Relaxed structures from a DFT study of these cases:
- a 2-atom W cluster on fluorinated α-Al2O3(0001), with 15.3 bridging F per nm²
- a single W adatom on fluorinated α-Al2O3(0001), with 15.3 bridging F per nm²
- a 3-atom W cluster on fluorinated α-Al2O3(0001), with 15.3 bridging F per nm²
- a 4-atom W cluster on fluorinated α-Al2O3(0001), with 15.3 bridging F per nm²
- a 5-atom W cluster on fluorinated α-Al2O3(0001), with 15.3 bridging F per nm²
- a 6-atom W cluster on fluorinated α-Al2O3(0001), with 15.3 bridging F per nm²

They can include metastable forms and reference structures, such as a clean host or a free molecule. Learned potentials proposed many of the starting structures, and made any amorphous part.

A slab (Al42F42O42W3, net moment 2 μB), relaxed in r2SCAN+rVV10 with the first 28 atoms held:
129
Lattice="12.5758 0 0 -6.2879 10.891 0 0 0 24.8" pbc="T T F"
F 10.911 0.64 2
F 1.388 1.123 2
F 3.873 1.349 2
F 6.419 2.195 2
F 9.472 2.679 2
F -0.618 2.905 2
F 1.928 3.751 2
F 4.981 4.235 2
F 7.466 4.461 2
F -2.564 5.307 2
F 0.489 5.791 2
F 2.975 6.017 2
F 5.521 6.863 2
F -4.002 7.347 2
F -1.516 7.573 2
F 1.03 8.419 2
F 4.082 8.903 2
F 6.568 9.129 2
F -3.462 9.975 2
F -0.409 10.458 2
F 2.077 10.684 2
Al 5.39 1.037 2.824
Al 0.899 2.593 2.824
Al 8.984 4.149 2.824
Al 4.492 5.705 2.824
Al 0.001 7.261 2.824
Al -4.49 8.817 2.824
Al 3.594 10.373 2.824
Al 2.695 0.519 3.151
Al 10.78 2.075 3.151
Al 6.288 3.63 3.15
Al 1.797 5.186 3.15
Al -2.694 6.742 3.15
Al 5.39 8.298 3.151
Al 0.899 9.854 3.151
O 4.279 0.076 4.065
O 6.778 0.556 4.065
O 9.604 0.923 4.065
O -0.211 1.632 4.064
O 2.286 2.112 4.065
O 5.112 2.479 4.064
O 7.873 3.189 4.066
O 10.371 3.669 4.065
O 0.623 4.036 4.064
O 3.382 4.744 4.065
O 5.879 5.223 4.065
O 8.706 5.592 4.065
O -1.11 6.299 4.066
O 1.388 6.78 4.065
O 4.215 7.147 4.065
O 6.976 7.855 4.066
O -3.103 8.335 4.066
O -0.276 8.703 4.064
O 2.484 9.411 4.065
O 4.982 9.891 4.064
O -4.768 10.258 4.065
Al 0 0 4.88
Al 8.084 1.556 4.883
Al 3.594 3.112 4.881
Al -0.896 4.667 4.88
Al 7.186 6.222 4.878
Al 2.696 7.78 4.881
Al -1.795 9.336 4.88
Al 5.39 1.038 5.424
Al 0.9 2.593 5.424
Al 8.982 4.147 5.425
Al 4.49 5.704 5.425
Al 0.004 7.261 5.423
Al -4.491 8.817 5.425
Al 3.592 10.373 5.425
O 8.361 0.113 6.242
O 11.19 0.482 6.239
O 1.113 0.961 6.24
O 3.869 1.668 6.241
O 6.696 2.037 6.238
O 9.196 2.515 6.238
O -0.621 3.226 6.236
O 2.206 3.594 6.241
O 4.705 4.071 6.239
O 7.465 4.784 6.243
O -2.289 5.151 6.242
O 0.212 5.629 6.242
O 2.971 6.336 6.241
O 5.798 6.708 6.238
O 8.299 7.183 6.247
O -1.518 7.894 6.238
O 1.308 8.262 6.241
O 3.806 8.741 6.24
O 6.565 9.448 6.241
O -3.184 9.816 6.242
O -0.685 10.296 6.241
Al -2.688 6.747 7.145
Al 2.695 0.519 7.163
Al 10.779 2.073 7.158
Al 6.287 3.628 7.162
Al 1.797 5.186 7.164
Al 5.388 8.301 7.163
Al 0.9 9.855 7.164
Al 0.001 0.001 7.475
Al 8.086 1.557 7.483
Al 3.593 3.112 7.476
Al -0.897 4.666 7.477
Al 7.174 6.223 7.472
Al 2.695 7.779 7.477
Al -1.794 9.339 7.475
F 7.053 0.401 8.309
F 9.605 1.236 8.305
F -0.483 1.47 8.308
F 2.563 1.957 8.309
F 5.107 2.795 8.309
F 7.598 3.031 8.296
F -1.93 3.508 8.295
F 0.617 4.353 8.31
F 3.108 4.581 8.309
F 6.142 5.071 8.298
F 8.698 5.921 8.331
F -1.39 6.14 8.306
F 1.665 6.624 8.309
F 4.211 7.466 8.308
F 6.702 7.694 8.309
F -2.823 8.177 8.31
F -0.282 9.02 8.309
F 2.21 9.248 8.31
F 5.259 9.738 8.309
F -4.772 10.576 8.309
F -2.283 10.804 8.311
W 8.922 5.437 11.089
W 9.775 3.482 11.832
W 7.558 3.852 11.941

A slab (Al42F42O42W3), relaxed in r2SCAN+rVV10 with the first 28 atoms held:
129
Lattice="12.5758 0 0 -6.2879 10.891 0 0 0 24.8" pbc="T T F"
F 10.911 0.64 2
F 1.388 1.123 2
F 3.873 1.349 2
F 6.419 2.195 2
F 9.472 2.679 2
F -0.618 2.905 2
F 1.928 3.751 2
F 4.981 4.235 2
F 7.466 4.461 2
F -2.564 5.307 2
F 0.489 5.791 2
F 2.975 6.017 2
F 5.521 6.863 2
F -4.002 7.347 2
F -1.516 7.573 2
F 1.03 8.419 2
F 4.082 8.903 2
F 6.568 9.129 2
F -3.462 9.975 2
F -0.409 10.458 2
F 2.077 10.684 2
Al 5.39 1.037 2.824
Al 0.899 2.593 2.824
Al 8.984 4.149 2.824
Al 4.492 5.705 2.824
Al 0.001 7.261 2.824
Al -4.49 8.817 2.824
Al 3.594 10.373 2.824
Al 2.696 0.519 3.151
Al 10.78 2.075 3.15
Al 6.289 3.631 3.151
Al 1.798 5.186 3.151
Al -2.694 6.743 3.151
Al 5.391 8.297 3.15
Al 0.899 9.854 3.15
O 4.28 0.076 4.065
O 6.779 0.556 4.064
O 9.604 0.924 4.065
O -0.212 1.632 4.067
O 2.286 2.112 4.065
O 5.113 2.479 4.064
O 7.874 3.188 4.065
O 10.372 3.668 4.066
O 0.62 4.034 4.066
O 3.381 4.743 4.064
O 5.88 5.225 4.064
O 8.708 5.591 4.066
O -1.11 6.3 4.065
O 1.388 6.78 4.065
O 4.215 7.147 4.064
O 6.975 7.856 4.064
O -3.103 8.337 4.064
O -0.276 8.703 4.064
O 2.484 9.411 4.066
O 4.981 9.891 4.064
O -4.768 10.259 4.065
Al 8.083 1.556 4.88
Al 3.594 3.112 4.881
Al -0.899 4.67 4.88
Al 7.187 6.224 4.883
Al 2.696 7.778 4.881
Al -1.796 9.335 4.881
Al -6.286 10.889 4.878
Al 5.39 1.037 5.424
Al 0.9 2.594 5.425
Al 8.982 4.151 5.424
Al 4.494 5.705 5.424
Al 0.001 7.263 5.425
Al -4.49 8.816 5.424
Al 3.591 10.368 5.422
O 8.365 0.115 6.244
O 11.19 0.477 6.238
O 1.11 0.962 6.243
O 3.87 1.669 6.24
O 6.699 2.037 6.235
O 9.2 2.519 6.241
O -0.623 3.225 6.249
O 2.207 3.594 6.24
O 4.705 4.072 6.239
O 7.463 4.783 6.238
O -2.284 5.144 6.247
O 0.217 5.628 6.237
O 2.974 6.337 6.24
O 5.8 6.706 6.241
O 8.298 7.186 6.239
O -1.521 7.895 6.238
O 1.308 8.262 6.241
O 3.808 8.74 6.241
O 6.566 9.448 6.241
O -3.184 9.819 6.241
O -0.684 10.296 6.24
Al 10.781 2.063 7.134
Al 2.697 0.52 7.163
Al 6.288 3.633 7.159
Al 1.802 5.187 7.162
Al -2.696 6.746 7.164
Al 5.391 8.296 7.163
Al 0.899 9.854 7.165
Al 8.081 1.556 7.479
Al 3.596 3.111 7.476
Al -0.889 4.683 7.476
Al 7.189 6.223 7.481
Al 2.695 7.779 7.477
Al -1.795 9.336 7.477
Al -6.284 10.887 7.474
F 7.055 0.4 8.309
F 9.609 1.248 8.304
F -0.494 1.468 8.31
F 2.564 1.957 8.309
F 5.111 2.796 8.306
F 7.602 3.035 8.288
F -1.92 3.509 8.332
F 0.622 4.347 8.304
F 3.112 4.582 8.307
F 6.151 5.07 8.305
F 8.708 5.908 8.3
F -1.37 6.157 8.29
F 1.666 6.622 8.306
F 4.211 7.465 8.309
F 6.703 7.696 8.308
F -2.83 8.186 8.307
F -0.28 9.021 8.308
F 2.212 9.25 8.309
F 5.259 9.738 8.308
F -4.772 10.58 8.312
F -2.281 10.807 8.308
W 10.345 3.401 10.937
W 8.381 3.964 11.841
W -2.265 5.361 11.987

A slab (Al42F42O42W3), relaxed in r2SCAN+rVV10 with the first 28 atoms held:
129
Lattice="12.5758 0 0 -6.2879 10.891 0 0 0 24.8" pbc="T T F"
F 10.911 0.64 2
F 1.388 1.123 2
F 3.873 1.349 2
F 6.419 2.195 2
F 9.472 2.679 2
F -0.618 2.905 2
F 1.928 3.751 2
F 4.981 4.235 2
F 7.466 4.461 2
F -2.564 5.307 2
F 0.489 5.791 2
F 2.975 6.017 2
F 5.521 6.863 2
F -4.002 7.347 2
F -1.516 7.573 2
F 1.03 8.419 2
F 4.082 8.903 2
F 6.568 9.129 2
F -3.462 9.975 2
F -0.409 10.458 2
F 2.077 10.684 2
Al 5.39 1.037 2.824
Al 0.899 2.593 2.824
Al 8.984 4.149 2.824
Al 4.492 5.705 2.824
Al 0.001 7.261 2.824
Al -4.49 8.817 2.824
Al 3.594 10.373 2.824
Al 2.695 0.519 3.153
Al 10.78 2.075 3.154
Al 6.289 3.631 3.153
Al 1.797 5.186 3.153
Al -2.694 6.742 3.153
Al 5.391 8.298 3.154
Al 0.9 9.854 3.153
O 4.279 0.076 4.066
O 6.778 0.555 4.066
O 9.604 0.923 4.067
O -0.212 1.632 4.066
O 2.287 2.112 4.066
O 5.114 2.479 4.066
O 7.873 3.188 4.066
O 10.371 3.668 4.066
O 0.622 4.035 4.066
O 3.381 4.744 4.066
O 5.879 5.224 4.066
O 8.707 5.592 4.066
O -1.11 6.3 4.066
O 1.388 6.779 4.066
O 4.216 7.148 4.066
O 6.975 7.856 4.066
O -3.103 8.336 4.067
O -0.275 8.703 4.066
O 2.482 9.412 4.068
O 4.981 9.891 4.066
O -4.766 10.26 4.068
Al 0 0 4.882
Al 8.085 1.557 4.882
Al 3.594 3.113 4.88
Al -0.898 4.667 4.883
Al 7.187 6.223 4.881
Al 2.696 7.779 4.882
Al -1.794 9.335 4.876
Al 5.391 1.038 5.423
Al 0.898 2.596 5.425
Al 8.985 4.149 5.425
Al 4.492 5.707 5.426
Al 0.001 7.257 5.424
Al -4.491 8.817 5.428
Al 3.594 10.373 5.428
O 8.358 0.113 6.246
O 11.189 0.482 6.241
O 1.111 0.963 6.239
O 3.87 1.666 6.24
O 6.699 2.036 6.239
O 9.199 2.515 6.239
O -0.622 3.224 6.24
O 2.206 3.594 6.241
O 4.706 4.072 6.239
O 7.464 4.783 6.236
O -2.285 5.149 6.24
O 0.214 5.628 6.241
O 2.971 6.337 6.241
O 5.799 6.707 6.241
O 8.299 7.185 6.241
O -1.52 7.89 6.239
O 1.306 8.26 6.238
O 3.806 8.741 6.242
O 6.565 9.448 6.242
O -3.181 9.821 6.247
O -0.685 10.296 6.241
Al 2.689 0.524 7.151
Al 10.782 2.074 7.165
Al 6.294 3.634 7.153
Al 1.797 5.188 7.165
Al -2.697 6.737 7.165
Al 5.39 8.298 7.165
Al 0.901 9.847 7.151
Al 0.002 -0.001 7.48
Al 8.09 1.561 7.48
Al 3.591 3.118 7.477
Al -0.897 4.666 7.48
Al 7.185 6.224 7.478
Al 2.696 7.78 7.48
Al -1.796 9.322 7.468
F 7.04 0.405 8.313
F 9.599 1.241 8.311
F -0.482 1.468 8.309
F 2.575 1.95 8.31
F 5.114 2.784 8.293
F 7.602 3.032 8.3
F -1.925 3.511 8.309
F 0.618 4.355 8.309
F 3.11 4.583 8.309
F 6.154 5.065 8.305
F 8.699 5.908 8.309
F -1.385 6.136 8.308
F 1.665 6.626 8.309
F 4.21 7.467 8.311
F 6.7 7.691 8.311
F -2.825 8.179 8.309
F -0.282 9.027 8.309
F 2.204 9.252 8.306
F 5.263 9.736 8.312
F -4.763 10.581 8.305
F -2.26 10.807 8.322
W 5.317 0.778 10.692
W 5.746 2.63 11.962
W 5.495 0.607 12.933

A slab (Al42F42O42W3), relaxed in r2SCAN+rVV10 with the first 28 atoms held:
129
Lattice="12.5758 0 0 -6.2879 10.891 0 0 0 24.8" pbc="T T F"
F 10.911 0.64 2
F 1.388 1.123 2
F 3.873 1.349 2
F 6.419 2.195 2
F 9.472 2.679 2
F -0.618 2.905 2
F 1.928 3.751 2
F 4.981 4.235 2
F 7.466 4.461 2
F -2.564 5.307 2
F 0.489 5.791 2
F 2.975 6.017 2
F 5.521 6.863 2
F -4.002 7.347 2
F -1.516 7.573 2
F 1.03 8.419 2
F 4.082 8.903 2
F 6.568 9.129 2
F -3.462 9.975 2
F -0.409 10.458 2
F 2.077 10.684 2
Al 5.39 1.037 2.824
Al 0.899 2.593 2.824
Al 8.984 4.149 2.824
Al 4.492 5.705 2.824
Al 0.001 7.261 2.824
Al -4.49 8.817 2.824
Al 3.594 10.373 2.824
Al 2.696 0.519 3.154
Al 10.78 2.074 3.153
Al 6.288 3.63 3.152
Al 1.798 5.186 3.153
Al -2.694 6.743 3.152
Al 5.391 8.298 3.153
Al 0.899 9.854 3.153
O 4.28 0.076 4.065
O 6.779 0.556 4.064
O 9.604 0.924 4.065
O -0.212 1.632 4.067
O 2.286 2.112 4.066
O 5.113 2.479 4.065
O 7.873 3.188 4.065
O 10.372 3.668 4.065
O 0.621 4.035 4.066
O 3.381 4.744 4.064
O 5.88 5.223 4.065
O 8.707 5.592 4.066
O -1.11 6.3 4.064
O 1.389 6.78 4.065
O 4.215 7.148 4.065
O 6.975 7.855 4.066
O -3.102 8.335 4.066
O -0.276 8.703 4.065
O 2.483 9.412 4.066
O 4.982 9.892 4.065
O -4.767 10.259 4.066
Al 0.002 -0.001 4.882
Al 8.085 1.556 4.878
Al 3.593 3.112 4.88
Al -0.898 4.67 4.876
Al 7.186 6.224 4.881
Al 2.696 7.779 4.882
Al -1.795 9.336 4.882
Al 5.389 1.036 5.425
Al 0.899 2.593 5.427
Al 8.983 4.15 5.423
Al 4.492 5.706 5.425
Al 0.004 7.263 5.424
Al -4.491 8.816 5.427
Al 3.593 10.37 5.424
O 8.362 0.113 6.24
O 11.187 0.482 6.238
O 1.112 0.961 6.241
O 3.869 1.668 6.24
O 6.698 2.039 6.238
O 9.2 2.517 6.238
O -0.626 3.224 6.246
O 2.205 3.595 6.24
O 4.705 4.071 6.235
O 7.464 4.781 6.238
O -2.284 5.15 6.239
O 0.217 5.629 6.239
O 2.972 6.336 6.24
O 5.8 6.708 6.238
O 8.301 7.182 6.243
O -1.518 7.891 6.237
O 1.309 8.262 6.24
O 3.809 8.739 6.239
O 6.565 9.449 6.241
O -3.184 9.818 6.241
O -0.684 10.296 6.241
Al 2.695 0.518 7.164
Al 10.778 2.068 7.151
Al 6.284 3.633 7.152
Al 1.803 5.187 7.163
Al -2.69 6.746 7.152
Al 5.391 8.3 7.164
Al 0.898 9.852 7.164
Al 0.001 0.002 7.478
Al 8.081 1.551 7.472
Al 3.595 3.11 7.476
Al -0.887 4.673 7.467
Al 7.182 6.225 7.479
Al 2.697 7.78 7.477
Al -1.797 9.335 7.478
F 7.054 0.401 8.306
F 9.598 1.257 8.312
F -0.492 1.475 8.304
F 2.568 1.957 8.309
F 5.114 2.795 8.302
F 7.609 3.034 8.294
F -1.937 3.528 8.32
F 0.618 4.355 8.308
F 3.111 4.578 8.308
F 6.151 5.066 8.299
F 8.708 5.896 8.306
F -1.387 6.131 8.309
F 1.668 6.623 8.306
F 4.211 7.467 8.308
F 6.702 7.693 8.308
F -2.824 8.174 8.304
F -0.282 9.022 8.308
F 2.208 9.248 8.307
F 5.26 9.738 8.308
F -4.774 10.58 8.309
F -2.283 10.803 8.308
W 9.227 4.135 10.783
W 7.236 4.1 11.92
W 9.197 4.333 13.02

A slab (Al42F42O42W3), relaxed in r2SCAN+rVV10 with the first 28 atoms held:
129
Lattice="12.5758 0 0 -6.2879 10.891 0 0 0 24.8" pbc="T T F"
F 10.911 0.64 2
F 1.388 1.123 2
F 3.873 1.349 2
F 6.419 2.195 2
F 9.472 2.679 2
F -0.618 2.905 2
F 1.928 3.751 2
F 4.981 4.235 2
F 7.466 4.461 2
F -2.564 5.307 2
F 0.489 5.791 2
F 2.975 6.017 2
F 5.521 6.863 2
F -4.002 7.347 2
F -1.516 7.573 2
F 1.03 8.419 2
F 4.082 8.903 2
F 6.568 9.129 2
F -3.462 9.975 2
F -0.409 10.458 2
F 2.077 10.684 2
Al 5.39 1.037 2.824
Al 0.899 2.593 2.824
Al 8.984 4.149 2.824
Al 4.492 5.705 2.824
Al 0.001 7.261 2.824
Al -4.49 8.817 2.824
Al 3.594 10.373 2.824
Al 2.695 0.518 3.152
Al 10.781 2.075 3.152
Al 6.289 3.631 3.151
Al 1.796 5.186 3.152
Al -2.693 6.742 3.152
Al 5.391 8.299 3.152
Al 0.899 9.853 3.152
O 4.28 0.076 4.066
O 6.778 0.558 4.067
O 9.606 0.925 4.065
O -0.211 1.631 4.065
O 2.288 2.112 4.065
O 5.114 2.48 4.067
O 7.873 3.187 4.066
O 10.371 3.667 4.067
O 0.622 4.035 4.065
O 3.381 4.744 4.064
O 5.88 5.224 4.066
O 8.706 5.591 4.065
O -1.109 6.299 4.066
O 1.389 6.78 4.065
O 4.215 7.148 4.066
O 6.974 7.856 4.064
O -3.103 8.336 4.065
O -0.276 8.704 4.065
O 2.484 9.412 4.065
O 4.982 9.891 4.065
O -4.767 10.259 4.066
Al 0.001 0 4.883
Al 8.088 1.556 4.877
Al 3.591 3.112 4.879
Al -0.896 4.667 4.886
Al 7.188 6.226 4.88
Al 2.694 7.78 4.882
Al -1.795 9.335 4.882
Al 5.39 1.036 5.426
Al 0.898 2.593 5.426
Al 8.988 4.149 5.425
Al 4.489 5.71 5.422
Al 0 7.259 5.426
Al -4.491 8.817 5.425
Al 3.596 10.371 5.425
O 8.359 0.11 6.237
O 11.191 0.483 6.238
O 1.114 0.961 6.241
O 3.872 1.67 6.244
O 6.699 2.042 6.25
O 9.191 2.517 6.247
O -0.619 3.224 6.241
O 2.206 3.594 6.241
O 4.701 4.075 6.236
O 7.465 4.776 6.242
O -2.284 5.15 6.24
O 0.214 5.628 6.242
O 2.971 6.336 6.241
O 5.8 6.704 6.243
O 8.297 7.183 6.238
O -1.52 7.893 6.24
O 1.307 8.26 6.24
O 3.807 8.739 6.241
O 6.566 9.447 6.242
O -3.183 9.818 6.241
O -0.684 10.297 6.242
Al 6.276 3.637 7.13
Al 2.696 0.517 7.164
Al 10.785 2.074 7.166
Al 1.795 5.187 7.164
Al -2.692 6.742 7.162
Al 5.39 8.298 7.165
Al 0.896 9.849 7.163
Al 8.095 1.538 7.471
Al 3.588 3.111 7.477
Al -0.9 4.667 7.486
Al 7.189 6.227 7.478
Al 2.695 7.779 7.478
Al -1.797 9.334 7.478
Al -6.286 10.89 7.478
F 7.052 0.401 8.307
F 9.609 1.223 8.295
F -0.479 1.47 8.308
F 2.566 1.955 8.312
F 5.116 2.805 8.307
F 7.595 3.019 8.338
F -1.932 3.507 8.301
F 0.62 4.351 8.308
F 3.111 4.581 8.308
F 6.161 5.058 8.305
F 8.706 5.906 8.296
F -1.38 6.142 8.307
F 1.666 6.624 8.31
F 4.211 7.464 8.309
F 6.701 7.692 8.311
F -2.829 8.18 8.308
F -0.282 9.019 8.309
F 2.208 9.25 8.307
F 5.259 9.736 8.31
F -4.771 10.575 8.309
F -2.279 10.805 8.309
W 7.683 3.314 10.877
W 9.038 4.798 11.957
W 9.46 2.6 12.086

A slab (Al42F42O42W3), relaxed in r2SCAN+rVV10 with the first 28 atoms held:
129
Lattice="12.5758 0 0 -6.2879 10.891 0 0 0 24.8" pbc="T T F"
F 10.911 0.64 2
F 1.388 1.123 2
F 3.873 1.349 2
F 6.419 2.195 2
F 9.472 2.679 2
F -0.618 2.905 2
F 1.928 3.751 2
F 4.981 4.235 2
F 7.466 4.461 2
F -2.564 5.307 2
F 0.489 5.791 2
F 2.975 6.017 2
F 5.521 6.863 2
F -4.002 7.347 2
F -1.516 7.573 2
F 1.03 8.419 2
F 4.082 8.903 2
F 6.568 9.129 2
F -3.462 9.975 2
F -0.409 10.458 2
F 2.077 10.684 2
Al 5.39 1.037 2.824
Al 0.899 2.593 2.824
Al 8.984 4.149 2.824
Al 4.492 5.705 2.824
Al 0.001 7.261 2.824
Al -4.49 8.817 2.824
Al 3.594 10.373 2.824
Al 2.695 0.519 3.153
Al 10.78 2.074 3.153
Al 6.288 3.629 3.152
Al 1.798 5.186 3.152
Al -2.693 6.742 3.151
Al 5.39 8.299 3.152
Al 0.9 9.855 3.152
O 4.279 0.076 4.065
O 6.778 0.556 4.066
O 9.604 0.924 4.066
O -0.211 1.632 4.065
O 2.286 2.112 4.066
O 5.112 2.479 4.065
O 7.872 3.189 4.067
O 10.371 3.669 4.066
O 0.623 4.036 4.065
O 3.381 4.744 4.065
O 5.88 5.223 4.066
O 8.706 5.592 4.066
O -1.11 6.299 4.066
O 1.389 6.78 4.066
O 4.215 7.147 4.065
O 6.976 7.855 4.067
O -3.103 8.335 4.068
O -0.276 8.703 4.065
O 2.483 9.412 4.065
O 4.982 9.891 4.065
O -4.767 10.258 4.066
Al 0 0.001 4.882
Al 8.084 1.555 4.886
Al 3.594 3.112 4.882
Al -0.896 4.666 4.881
Al 7.186 6.222 4.877
Al 2.697 7.781 4.882
Al -1.794 9.337 4.879
Al 5.39 1.038 5.426
Al 0.899 2.593 5.426
Al 8.982 4.146 5.425
Al 4.489 5.704 5.426
Al 0.006 7.261 5.423
Al -4.492 8.818 5.426
Al 3.592 10.374 5.426
O 8.361 0.113 6.242
O 11.19 0.482 6.24
O 1.113 0.961 6.241
O 3.869 1.668 6.242
O 6.696 2.038 6.241
O 9.196 2.516 6.239
O -0.622 3.226 6.238
O 2.205 3.595 6.242
O 4.704 4.071 6.24
O 7.466 4.785 6.247
O -2.29 5.152 6.242
O 0.211 5.63 6.243
O 2.971 6.337 6.242
O 5.798 6.71 6.237
O 8.3 7.182 6.249
O -1.516 7.896 6.237
O 1.308 8.263 6.241
O 3.806 8.741 6.241
O 6.565 9.448 6.242
O -3.184 9.816 6.244
O -0.685 10.296 6.241
Al -2.683 6.75 7.133
Al 2.694 0.52 7.164
Al 10.778 2.073 7.162
Al 6.286 3.627 7.166
Al 1.797 5.187 7.165
Al 5.387 8.303 7.163
Al 0.9 9.856 7.165
Al 0 0.002 7.478
Al 8.086 1.558 7.486
Al 3.593 3.112 7.478
Al -0.897 4.664 7.48
Al 7.168 6.224 7.47
Al 2.695 7.78 7.479
Al -1.794 9.341 7.477
F 7.052 0.401 8.31
F 9.603 1.236 8.306
F -0.483 1.472 8.308
F 2.562 1.957 8.31
F 5.106 2.794 8.31
F 7.599 3.032 8.301
F -1.934 3.51 8.296
F 0.616 4.354 8.312
F 3.108 4.581 8.31
F 6.14 5.071 8.297
F 8.698 5.919 8.337
F -1.393 6.141 8.304
F 1.664 6.625 8.31
F 4.212 7.466 8.308
F 6.704 7.694 8.308
F -2.824 8.173 8.308
F -0.282 9.019 8.309
F 2.209 9.249 8.31
F 5.259 9.738 8.31
F -4.773 10.576 8.31
F -2.284 10.803 8.313
W 8.909 5.692 10.9
W 9.756 3.87 11.973
W 7.553 4.285 12.052

A slab (Al42F42O42W3), relaxed in r2SCAN+rVV10 with the first 28 atoms held:
129
Lattice="12.5758 0 0 -6.2879 10.891 0 0 0 24.8" pbc="T T F"
F 10.911 0.64 2
F 1.388 1.123 2
F 3.873 1.349 2
F 6.419 2.195 2
F 9.472 2.679 2
F -0.618 2.905 2
F 1.928 3.751 2
F 4.981 4.235 2
F 7.466 4.461 2
F -2.564 5.307 2
F 0.489 5.791 2
F 2.975 6.017 2
F 5.521 6.863 2
F -4.002 7.347 2
F -1.516 7.573 2
F 1.03 8.419 2
F 4.082 8.903 2
F 6.568 9.129 2
F -3.462 9.975 2
F -0.409 10.458 2
F 2.077 10.684 2
Al 5.39 1.037 2.824
Al 0.899 2.593 2.824
Al 8.984 4.149 2.824
Al 4.492 5.705 2.824
Al 0.001 7.261 2.824
Al -4.49 8.817 2.824
Al 3.594 10.373 2.824
Al 2.695 0.52 3.152
Al 10.78 2.075 3.153
Al 6.289 3.63 3.152
Al 1.798 5.186 3.153
Al -2.694 6.741 3.152
Al 5.39 8.298 3.152
Al 0.9 9.854 3.153
O 4.28 0.076 4.065
O 6.778 0.556 4.066
O 9.605 0.924 4.065
O -0.21 1.632 4.067
O 2.287 2.111 4.067
O 5.113 2.48 4.065
O 7.873 3.188 4.066
O 10.372 3.668 4.065
O 0.622 4.036 4.066
O 3.381 4.744 4.066
O 5.88 5.223 4.065
O 8.706 5.592 4.066
O -1.111 6.3 4.067
O 1.388 6.78 4.066
O 4.215 7.147 4.065
O 6.975 7.856 4.065
O -3.102 8.336 4.066
O -0.277 8.703 4.067
O 2.483 9.412 4.065
O 4.982 9.892 4.065
O -4.767 10.259 4.066
Al 0 -0.001 4.881
Al 8.086 1.556 4.883
Al 3.594 3.113 4.883
Al -0.897 4.667 4.883
Al 7.186 6.223 4.881
Al 2.696 7.78 4.882
Al -1.796 9.337 4.877
Al 5.394 1.04 5.424
Al 0.899 2.593 5.428
Al 8.982 4.147 5.425
Al 4.491 5.704 5.426
Al 0.001 7.261 5.427
Al -4.491 8.817 5.423
Al 3.593 10.374 5.425
O 8.363 0.114 6.241
O 11.189 0.484 6.24
O 1.113 0.959 6.248
O 3.873 1.669 6.24
O 6.698 2.038 6.241
O 9.197 2.517 6.241
O -0.62 3.225 6.242
O 2.206 3.593 6.243
O 4.705 4.072 6.242
O 7.464 4.781 6.242
O -2.285 5.148 6.239
O 0.213 5.63 6.243
O 2.972 6.336 6.241
O 5.8 6.705 6.24
O 8.301 7.186 6.24
O -1.523 7.893 6.249
O 1.307 8.262 6.242
O 3.805 8.74 6.237
O 6.566 9.45 6.239
O -3.183 9.817 6.242
O -0.682 10.297 6.24
Al 2.7 0.524 7.152
Al 10.78 2.077 7.166
Al 6.288 3.629 7.166
Al 1.797 5.186 7.165
Al -2.695 6.734 7.151
Al 5.385 8.301 7.153
Al 0.905 9.854 7.165
Al 12.569 0.001 7.479
Al 8.086 1.557 7.48
Al 3.594 3.112 7.481
Al -0.897 4.669 7.481
Al 7.185 6.218 7.479
Al 2.697 7.778 7.48
Al -1.783 9.342 7.469
F 7.056 0.401 8.308
F 9.602 1.242 8.308
F -0.481 1.471 8.309
F 2.562 1.95 8.305
F 5.108 2.794 8.308
F 7.6 3.027 8.308
F -1.929 3.516 8.309
F 0.617 4.356 8.311
F 3.108 4.58 8.311
F 6.152 5.069 8.307
F 8.706 5.915 8.305
F -1.387 6.146 8.303
F 1.666 6.625 8.31
F 4.216 7.462 8.303
F 6.713 7.707 8.29
F -2.838 8.198 8.323
F -0.279 9.02 8.308
F 2.214 9.248 8.309
F 5.251 9.736 8.299
F -4.769 10.561 8.316
F -2.285 10.802 8.309
W -4.228 8.846 10.668
W 6.665 7.954 11.938
W -4.104 8.891 12.916
